Relaxed structures: P3121 Se(10-10) on I-42d CuInS2(110)

6 cells of Se(10-10) on 3 of CuInS2(110), with [1-21-6] along [001]; the film is strained by +2.1% and −2.6% in the plane and +1.0% along its normal. The learned potential PET-MAD placed the film on the substrate, for up to three pairs of terminations. DFT then relaxed up to 6 Å on each side of the interface, with the rest of the substrate held and the rest of the film rigid, and the same atoms of each slab alone.

The interface (Cu36In36S72Se108), relaxed in r2SCAN+rVV10:
252
Lattice="-9.0945 6.3681 0 -2.1414 -12.7362 0 0 0 60.48" pbc="T T F"
S -10.19 -2.599 7.852
S -3.413 -2.599 7.852
S -5.731 3.769 7.852
S -3.217 -11.893 7.976
S -5.534 -5.525 7.976
S -7.852 0.843 7.976
In -7.569 -6.739 8.585
In -9.886 -0.371 8.585
In -3.109 -0.371 8.585
Cu -2.995 -9.752 8.652
Cu -5.313 -3.384 8.652
Cu -7.631 2.984 8.652
Cu -6.86 -9.424 9.834
Cu -9.178 -3.056 9.834
Cu -2.401 -3.056 9.834
S -4.576 -8.82 9.921
S -6.894 -2.452 9.921
S -9.212 3.916 9.921
In -11.169 -6.338 10.001
In -4.392 -6.338 10.001
In -6.71 0.03 10.001
S -8.906 -5.392 10.141
S -2.13 -5.392 10.141
S -4.447 0.976 10.141
S -7.78 -8.672 11.827
S -10.098 -2.304 11.827
S -3.321 -2.304 11.827
In -3.325 -9.557 11.936
Cu -7.829 -6.369 11.936
In -5.642 -3.189 11.936
Cu -10.147 -0.001 11.936
Cu -3.37 -0.001 11.936
In -7.96 3.179 11.936
S -5.645 -5.664 12.061
S -7.963 0.704 12.061
S -1.186 0.704 12.061
S -9.049 -5.665 13.773
S -2.272 -5.665 13.773
S -4.59 0.704 13.773
Cu -4.459 -6.368 13.886
In -9.006 -3.184 13.886
In -2.229 -3.184 13.886
Cu -6.777 0 13.886
Cu 0 0 13.886
In -4.547 3.184 13.886
S -4.372 -8.664 13.999
S -6.69 -2.296 13.999
S -9.008 4.072 13.999
S -3.213 -11.848 15.716
S -5.531 -5.48 15.716
S -7.849 0.888 15.716
Cu -3.3 -9.552 15.829
In -7.847 -6.368 15.829
In -1.071 -6.368 15.829
Cu -5.618 -3.184 15.829
In -3.388 0 15.829
Cu -7.936 3.184 15.829
S -10.208 -2.481 15.942
S -3.431 -2.48 15.942
S -5.749 3.888 15.942
S -4.502 -8.849 17.66
S -6.819 -2.481 17.66
S -9.137 3.888 17.66
In -4.459 -6.368 17.773
Cu -9.006 -3.184 17.773
Cu -2.229 -3.184 17.773
In -6.777 0 17.773
In 0 0 17.773
Cu -4.547 3.184 17.773
S -8.919 -5.48 17.886
S -2.143 -5.48 17.886
S -4.46 0.888 17.886
S -7.761 -8.664 19.603
S -10.078 -2.296 19.603
S -3.302 -2.296 19.603
In -3.3 -9.552 19.716
Cu -7.847 -6.368 19.716
Cu -1.071 -6.368 19.716
In -5.618 -3.184 19.716
Cu -3.388 0 19.716
In -7.936 3.184 19.716
S -5.661 -5.665 19.829
S -7.978 0.704 19.829
S -1.202 0.704 19.829
S -9.049 -5.665 21.547
S -2.272 -5.665 21.547
S -4.59 0.704 21.547
Cu -4.459 -6.368 21.66
In -9.006 -3.184 21.66
In -2.229 -3.184 21.66
Cu -6.777 0 21.66
Cu 0 0 21.66
In -4.547 3.184 21.66
S -4.372 -8.664 21.773
S -6.69 -2.296 21.773
S -9.008 4.072 21.773
S -3.213 -11.848 23.491
S -5.531 -5.48 23.491
S -7.849 0.888 23.491
Cu -3.3 -9.552 23.603
In -7.847 -6.368 23.603
In -1.071 -6.368 23.603
Cu -5.618 -3.184 23.603
In -3.388 0 23.603
Cu -7.936 3.184 23.603
S -10.208 -2.481 23.716
S -3.431 -2.48 23.716
S -5.749 3.888 23.716
S -4.505 -8.834 25.401
S -6.788 -2.504 25.449
S -9.171 3.883 25.4
In -6.76 -0.033 25.509
Cu -4.55 3.182 25.547
In -4.482 -6.354 25.556
S -8.949 -5.464 25.636
S -2.182 -5.448 25.634
Cu -8.992 -3.161 25.552
Cu -2.293 -3.122 25.645
In -0.023 -0.016 25.555
S -4.462 0.883 25.661
S -7.754 -8.618 27.342
In -3.249 -9.563 27.408
S -10.041 -2.296 27.408
In -7.905 3.143 27.405
Cu -1.206 -6.368 27.486
Cu -7.94 -6.336 27.505
S -3.287 -2.255 27.548
S -8.095 0.677 27.473
S -5.713 -5.624 27.589
In -5.605 -3.142 27.552
Cu -3.535 0.043 27.621
S -1.293 0.706 27.594
Cu -10.916 -6.545 28.826
Cu -6.761 -0.229 29.008
Cu -4.179 -6.315 29.09
In -6.545 -9.498 29.331
In -8.922 -3.476 29.297
S -4.834 0.851 29.305
S -4.268 -8.574 29.406
S -2.086 -5.719 29.442
S -8.927 4.021 29.431
S -8.933 -5.86 29.465
In -2.082 -3.309 29.519
S -6.723 -2.362 29.622
Se -3.832 -0.636 31.197
Se -4.58 -5.05 31.38
Se -8.704 0.053 31.388
Se -5.587 -8.749 32.135
Se -7.003 3.59 32.145
Se -9.464 -3.282 32.231
Se -8.297 5.577 32.205
Se -2.603 -2.528 32.306
Se -4.171 -10.669 32.629
Se -3.136 -6.49 32.694
Se -7.164 -1.037 32.846
Se -8.049 -5.215 32.942
Se -5.181 0.191 32.962
Se -1.112 -5.43 33.083
Se -5.987 -4.281 33.32
Se -0.984 -1.275 33.602
Se -2.297 -9.65 33.667
Se -7.377 -8.63 33.689
Se -4.989 -6.665 35.666
Se -9.887 -5.582 35.688
Se -4.244 -2.307 35.68
Se -9.169 -1.313 35.67
Se -3.553 1.877 35.698
Se -8.447 2.926 35.671
Se -2.877 -4.068 36.477
Se -7.773 -3.046 36.505
Se -7.062 1.201 36.51
Se -3.601 -8.378 36.568
Se -8.517 -7.291 36.612
Se -2.177 0.153 36.591
Se -2.379 -11.461 37.387
Se -1.666 -7.216 37.387
Se -6.57 -6.154 37.387
Se -0.952 -2.97 37.387
Se -5.856 -1.909 37.387
Se -5.142 2.336 37.387
Se -5.308 -8.637 39.432
Se -4.594 -4.392 39.432
Se -9.499 -3.331 39.432
Se -3.881 -0.147 39.432
Se -8.785 0.915 39.432
Se -8.071 5.16 39.432
Se -3.955 -10.391 40.277
Se -3.241 -6.145 40.277
Se -8.145 -5.084 40.277
Se -2.527 -1.9 40.277
Se -7.432 -0.838 40.277
Se -6.718 3.407 40.277
Se -2.022 -9.339 41.158
Se -6.927 -8.277 41.158
Se -1.309 -5.093 41.158
Se -6.213 -4.032 41.158
Se -0.595 -0.848 41.158
Se -5.499 0.214 41.158
Se -4.951 -6.515 43.204
Se -9.855 -5.453 43.204
Se -4.238 -2.269 43.204
Se -9.142 -1.208 43.204
Se -3.524 1.976 43.204
Se -8.428 3.037 43.204
Se -3.598 -8.268 44.048
Se -8.502 -7.207 44.048
Se -2.884 -4.023 44.048
Se -7.789 -2.961 44.048
Se -2.171 0.223 44.048
Se -7.075 1.284 44.048
Se -2.379 -11.461 44.929
Se -1.666 -7.216 44.929
Se -6.57 -6.154 44.929
Se -0.952 -2.97 44.929
Se -5.856 -1.909 44.929
Se -5.142 2.336 44.929
Se -5.308 -8.637 46.975
Se -4.594 -4.392 46.975
Se -9.499 -3.331 46.975
Se -3.881 -0.147 46.975
Se -8.785 0.915 46.975
Se -8.071 5.16 46.975
Se -3.955 -10.391 47.819
Se -3.241 -6.145 47.819
Se -8.145 -5.084 47.819
Se -2.527 -1.9 47.819
Se -7.432 -0.838 47.819
Se -6.718 3.407 47.819
Se -2.021 -9.307 48.672
Se -6.925 -8.246 48.672
Se -1.307 -5.062 48.672
Se -6.211 -4 48.672
Se -0.594 -0.816 48.672
Se -5.498 0.245 48.672
Se -4.833 -6.388 50.865
Se -9.738 -5.327 50.865
Se -4.12 -2.143 50.865
Se -9.024 -1.081 50.865
Se -3.406 2.103 50.865
Se -8.31 3.164 50.865
Se -3.479 -8.096 51.81
Se -8.383 -7.035 51.81
Se -2.765 -3.851 51.81
Se -7.669 -2.79 51.81
Se -2.051 0.394 51.81
Se -6.955 1.456 51.81
Se -2.243 -11.273 52.568
Se -1.529 -7.027 52.568
Se -6.433 -5.966 52.568
Se -0.816 -2.782 52.568
Se -5.72 -1.72 52.568
Se -5.006 2.525 52.568

The strained slab of P3121 Se(10-10) alone (Se108), relaxed in r2SCAN+rVV10:
108
Lattice="-9.0945 6.3681 0 -2.1414 -12.7362 0 0 0 34.56" pbc="T T F"
Se -5.422 -8.938 6.928
Se -4.708 -4.693 6.928
Se -9.612 -3.632 6.927
Se -3.994 -0.448 6.929
Se -8.9 0.614 6.928
Se -8.184 4.859 6.927
Se -4.033 -10.652 7.774
Se -3.319 -6.408 7.775
Se -8.224 -5.346 7.775
Se -2.605 -2.162 7.775
Se -7.51 -1.1 7.776
Se -6.796 3.145 7.775
Se -2.092 -9.541 8.632
Se -6.997 -8.479 8.632
Se -1.38 -5.296 8.633
Se -6.283 -4.234 8.632
Se -0.664 -1.05 8.633
Se -5.569 0.011 8.633
Se -4.931 -6.606 10.774
Se -9.835 -5.545 10.774
Se -4.217 -2.361 10.774
Se -9.121 -1.3 10.774
Se -3.503 1.885 10.774
Se -8.407 2.946 10.774
Se -3.555 -8.353 11.629
Se -8.459 -7.292 11.629
Se -2.841 -4.107 11.629
Se -7.745 -3.046 11.629
Se -2.128 0.138 11.629
Se -7.032 1.199 11.629
Se -2.336 -11.473 12.492
Se -1.623 -7.227 12.492
Se -6.527 -6.166 12.492
Se -0.909 -2.982 12.492
Se -5.813 -1.921 12.492
Se -5.099 2.325 12.492
Se -5.265 -8.649 14.537
Se -4.551 -4.404 14.537
Se -9.455 -3.342 14.537
Se -3.837 -0.158 14.537
Se -8.742 0.903 14.537
Se -8.028 5.149 14.537
Se -3.912 -10.402 15.382
Se -3.198 -6.157 15.382
Se -8.102 -5.095 15.382
Se -2.484 -1.911 15.382
Se -7.388 -0.85 15.382
Se -6.675 3.395 15.382
Se -1.979 -9.35 16.263
Se -6.884 -8.289 16.263
Se -1.266 -5.105 16.263
Se -6.17 -4.043 16.263
Se -0.552 -0.859 16.263
Se -5.456 0.202 16.263
Se -4.908 -6.526 18.308
Se -9.812 -5.465 18.308
Se -4.194 -2.281 18.308
Se -9.099 -1.219 18.308
Se -3.481 1.965 18.308
Se -8.385 3.026 18.308
Se -3.555 -8.28 19.153
Se -8.459 -7.218 19.153
Se -2.841 -4.034 19.153
Se -7.745 -2.973 19.153
Se -2.127 0.211 19.153
Se -7.032 1.273 19.153
Se -2.336 -11.473 20.034
Se -1.623 -7.227 20.034
Se -6.527 -6.166 20.034
Se -0.909 -2.982 20.034
Se -5.813 -1.921 20.034
Se -5.099 2.325 20.034
Se -5.265 -8.649 22.079
Se -4.551 -4.404 22.079
Se -9.455 -3.342 22.079
Se -3.837 -0.158 22.079
Se -8.742 0.903 22.079
Se -8.028 5.149 22.079
Se -3.912 -10.402 22.924
Se -3.198 -6.157 22.924
Se -8.102 -5.095 22.924
Se -2.484 -1.911 22.924
Se -7.388 -0.85 22.924
Se -6.675 3.395 22.924
Se -1.978 -9.319 23.776
Se -6.882 -8.257 23.776
Se -1.264 -5.073 23.776
Se -6.168 -4.012 23.776
Se -0.55 -0.828 23.776
Se -5.455 0.234 23.776
Se -4.79 -6.399 25.97
Se -9.694 -5.338 25.97
Se -4.077 -2.154 25.97
Se -8.981 -1.093 25.97
Se -3.363 2.091 25.97
Se -8.267 3.153 25.97
Se -3.436 -8.108 26.915
Se -8.34 -7.047 26.915
Se -2.722 -3.862 26.915
Se -7.626 -2.801 26.915
Se -2.008 0.383 26.915
Se -6.912 1.444 26.915
Se -2.2 -11.284 27.672
Se -1.486 -7.039 27.672
Se -6.39 -5.977 27.672
Se -0.772 -2.793 27.672
Se -5.676 -1.732 27.672
Se -4.963 2.513 27.672
